Relaxed structures: Cmce Ba5Sb4(201) on P21/c La2SiO5(010)

1 cell of Ba5Sb4(201) on 2 of La2SiO5(010), with [010] along [100]; the film is strained by +4.5% and +2.2% in the plane and −1.9% along its normal. The learned potential PET-MAD placed the film on the substrate, for up to three pairs of terminations. DFT then relaxed up to 6 Å on each side of the interface, with the rest of the substrate held and the rest of the film rigid, and the same atoms of each slab alone.

The interface (35 Ba, 40 La, 100 O, 28 Sb and 20 Si atoms), relaxed in r2SCAN+rVV10:
223
Lattice="-2.962 8.7938 0 -14.0234 0 0 0 0 53.76" pbc="T T F"
O -14.304 3.738 7.166
O -7.292 3.738 7.166
O -14.206 1.078 7.953
O -7.194 1.078 7.953
O -12.997 7.808 7.963
O -5.986 7.808 7.963
La -15.125 8.633 8.01
La -8.114 8.633 8.01
La -13.105 5.48 8.214
La -6.093 5.48 8.214
Si -14.403 2.646 8.321
Si -7.391 2.646 8.321
O -15.271 6.298 8.399
O -8.259 6.298 8.399
O -10.758 5.423 8.751
O -3.746 5.423 8.751
O -8.732 2.623 9.32
O -1.72 2.623 9.32
O -13.217 3.132 9.379
O -6.206 3.132 9.379
Si -9.469 6.111 9.468
Si -2.457 6.111 9.468
La -8.865 0.142 9.646
La -1.853 0.142 9.646
O -11.228 0.94 9.767
O -4.216 0.94 9.767
O -9.674 7.703 9.881
O -2.663 7.703 9.881
La -10.927 3.392 10.16
La -3.915 3.392 10.16
O -9.116 5.214 10.768
O -2.104 5.214 10.768
O -12.694 5.254 10.804
O -5.683 5.254 10.804
La -14.498 3.397 11.526
La -7.487 3.397 11.526
La -12.448 0.075 11.711
La -5.437 0.075 11.711
O -7.677 0.999 11.687
O -0.666 0.999 11.687
O -13.076 7.767 11.663
O -6.064 7.767 11.663
O -12.306 2.571 12.139
O -5.294 2.571 12.139
Si -12.902 6.204 12.084
Si -5.89 6.204 12.084
O -9.832 3.191 12.403
O -2.82 3.191 12.403
O -14.154 5.59 12.943
O -7.142 5.59 12.943
Si -11.109 2.626 13.247
Si -4.097 2.626 13.247
O -11.675 6.218 13.193
O -4.664 6.218 13.193
O -16.326 7.8 13.61
O -9.314 7.8 13.61
La -11.579 8.693 13.597
La -4.567 8.693 13.597
O -10.912 1.05 13.655
O -3.9 1.05 13.655
La -9.478 5.372 13.816
La -2.466 5.372 13.816
O -11.347 3.582 14.518
O -4.335 3.582 14.518
O -14.853 3.582 14.557
O -7.841 3.582 14.557
La -12.984 5.372 15.258
La -5.972 5.372 15.258
O -7.406 1.05 15.419
O -0.394 1.05 15.419
O -12.82 7.8 15.464
O -5.808 7.8 15.464
La -15.085 8.693 15.478
La -8.073 8.693 15.478
Si -14.614 2.626 15.828
Si -7.603 2.626 15.828
O -15.181 6.218 15.882
O -8.17 6.218 15.882
O -10.648 5.59 16.132
O -3.637 5.59 16.132
O -13.349 3.204 16.693
O -6.337 3.204 16.693
O -8.816 2.575 16.943
O -1.804 2.575 16.943
Si -9.383 6.167 16.997
Si -2.371 6.167 16.997
La -8.912 0.101 17.348
La -1.9 0.101 17.348
O -11.177 0.994 17.361
O -4.165 0.994 17.361
O -16.591 7.744 17.406
O -9.579 7.744 17.406
La -11.013 3.422 17.567
La -4.002 3.422 17.567
O -12.65 5.212 18.308
O -9.144 5.212 18.268
O -5.638 5.212 18.308
O -2.132 5.212 18.268
La -14.519 3.422 19.009
La -7.508 3.422 19.009
La -12.418 0.101 19.228
La -5.406 0.101 19.228
O -7.671 0.994 19.215
O -0.659 0.994 19.215
O -13.085 7.744 19.17
O -6.074 7.744 19.17
O -12.322 2.575 19.633
O -5.31 2.575 19.633
Si -12.888 6.167 19.579
Si -5.877 6.167 19.579
O -9.843 3.204 19.883
O -2.831 3.204 19.883
O -14.131 5.502 20.46
O -7.114 5.488 20.457
Si -11.111 2.641 20.728
Si -4.089 2.628 20.744
O -11.701 6.27 20.696
O -4.672 6.253 20.697
O -9.339 7.838 21.06
O -16.314 7.884 21.141
O -3.905 1.059 21.155
La -9.505 5.47 21.176
La -11.588 8.733 21.16
La -4.546 8.738 21.216
O -10.914 1.121 21.267
La -2.483 5.458 21.315
O -11.366 3.688 21.914
O -4.295 3.627 21.988
O -8.428 3.438 22.701
O -15.26 3.687 22.769
La -13.09 5.44 22.811
La -5.972 5.434 22.875
O -7.395 1.002 23.014
O -14.392 1.147 23.028
O -5.754 7.752 23.038
O -12.832 7.852 23.017
La -8.071 8.732 23.046
La -12.169 0.027 23.192
O -8.214 6.265 23.182
O -15.189 6.442 23.349
O -10.723 5.748 23.388
O -3.574 5.731 23.495
Si -7.506 2.508 23.683
Si -14.478 2.634 23.743
O -6.083 3.16 24.058
O -13.005 3.253 24.098
La -10.491 3.269 24.14
Si -9.424 6.148 24.284
O -3.783 1.161 24.357
La -3.587 3.356 24.463
Si -2.364 6.268 24.475
O -9.53 7.642 24.916
La -11.83 8.63 24.945
O -10.918 1.113 24.952
O -16.585 7.79 25.039
O -8.347 2.212 25.077
O -1.325 2.343 25.112
La -4.954 8.718 25.09
O -9.226 4.976 25.367
O -2.031 5.178 25.595
Sb -5.285 5.737 26.528
Sb -12.586 5.912 26.839
Ba -6.671 2.79 27.165
Ba -8.661 6.738 27.241
Ba -1.321 3.52 27.423
Ba -10.912 2.474 27.451
Ba -15.75 7.453 27.639
Sb -3.819 0.827 27.971
Sb -11.903 8.34 28.286
Sb -13.268 1.734 29.694
Ba -5.359 6.49 29.741
Sb -8.791 4.447 29.84
Ba -12.508 5.338 30.278
Ba -9.144 8.566 30.534
Ba -2.71 2.317 30.801
Sb -2.053 5.755 30.903
Ba -10.005 1.345 31.296
Sb -6.629 3.207 31.281
Ba -13.647 0.082 32.805
Sb -6.337 8.171 32.889
Sb -11.565 7.414 32.954
Ba -8.914 5.097 33.34
Ba -4.468 4.998 33.597
Ba -14.032 4.892 33.856
Sb -11.389 2.576 34.243
Sb -2.594 1.818 34.304
Ba -6.347 1.117 34.395
Ba -12.952 8.6 35.926
Sb -16.316 6.851 36.005
Sb -6.871 4.162 36.093
Ba -6.178 7.644 36.459
Ba -13.801 1.722 36.724
Ba -10.369 4.596 36.987
Sb -14.247 5.386 37.439
Sb -9.673 8.077 37.356
Ba -3.59 3.638 37.519
Sb -10.988 1.624 39.137
Ba -7.236 2.329 39.053
Sb -2.192 0.867 39.202
Ba -2.503 7.344 39.588
Ba -12.08 7.246 39.846
Ba -7.622 7.139 40.105
Sb -4.978 4.823 40.491
Ba -13.96 3.364 40.644
Sb -10.207 4.066 40.553
Sb -6.911 0.255 42.241
Ba -3.579 2.053 42.175
Sb -14.57 6.377 42.218
Ba -10.792 0.971 42.833
Ba -7.376 3.936 42.858
Ba -4.03 7.001 43.102
Ba -11.277 5.848 43.694
Sb -7.748 7.715 43.796
Sb -14.249 1.758 43.91
Ba -15.087 5.06 45.349
Sb -9.715 3.234 45.365
Sb -4.719 3.755 45.385
Ba -7.317 0.884 45.736
Ba -2.683 0.799 45.985
Sb -12.723 7.449 46.262
Sb -4.27 6.403 46.532
Ba -11.973 1.051 46.623
Ba -7.6 5.458 46.622

The strained slab of Cmce Ba5Sb4(201) alone (35 Ba and 28 Sb atoms), relaxed in r2SCAN+rVV10:
63
Lattice="-2.962 8.7938 0 -14.0234 0 0 0 0 33.6" pbc="T T F"
Ba -7.429 6.543 6.704
Sb -4.334 5.104 7.173
Ba -1.789 2.941 7.386
Sb -10.83 6.287 7.593
Ba -10.836 2.884 7.771
Ba -6.365 2.441 8.038
Sb -3.66 0.385 8.426
Ba -16.05 7.654 8.443
Sb -12.327 8.589 8.378
Sb -8.69 4.71 9.846
Sb -13.358 2.041 9.864
Ba -5.428 6.281 10.216
Ba -12.648 5.533 10.484
Ba -9.344 8.175 10.543
Ba -2.867 2.381 11.106
Sb -2.065 5.86 11.36
Ba -9.921 1.462 11.543
Sb -6.577 3.068 11.538
Ba -13.641 0.095 13.071
Sb -11.559 7.427 13.22
Sb -6.332 8.184 13.155
Ba -8.909 5.111 13.606
Ba -4.462 5.012 13.864
Ba -14.027 4.905 14.122
Sb -11.383 2.59 14.509
Sb -2.588 1.832 14.57
Ba -6.342 1.13 14.662
Ba -12.947 8.613 16.192
Sb -16.31 6.864 16.271
Sb -6.865 4.176 16.359
Ba -6.172 7.658 16.725
Ba -13.795 1.736 16.99
Ba -10.364 4.61 17.253
Sb -9.668 8.091 17.622
Sb -14.241 5.399 17.705
Ba -3.584 3.652 17.785
Ba -7.23 2.342 19.319
Sb -10.982 1.638 19.403
Sb -2.187 0.881 19.468
Ba -2.498 7.358 19.854
Ba -12.075 7.259 20.112
Ba -7.616 7.153 20.371
Sb -10.201 4.079 20.819
Sb -4.973 4.837 20.758
Ba -13.954 3.377 20.91
Ba -3.574 2.067 22.441
Sb -6.905 0.269 22.507
Sb -14.564 6.391 22.484
Ba -10.786 0.985 23.099
Ba -7.37 3.949 23.125
Ba -4.024 7.014 23.369
Ba -11.271 5.861 23.96
Sb -7.743 7.728 24.062
Sb -14.243 1.772 24.176
Sb -9.71 3.247 25.631
Ba -15.082 5.073 25.615
Sb -4.714 3.769 25.651
Ba -7.311 0.898 26.002
Ba -2.677 0.812 26.251
Sb -12.717 7.463 26.528
Sb -4.264 6.417 26.798
Ba -11.967 1.064 26.889
Ba -7.594 5.472 26.889
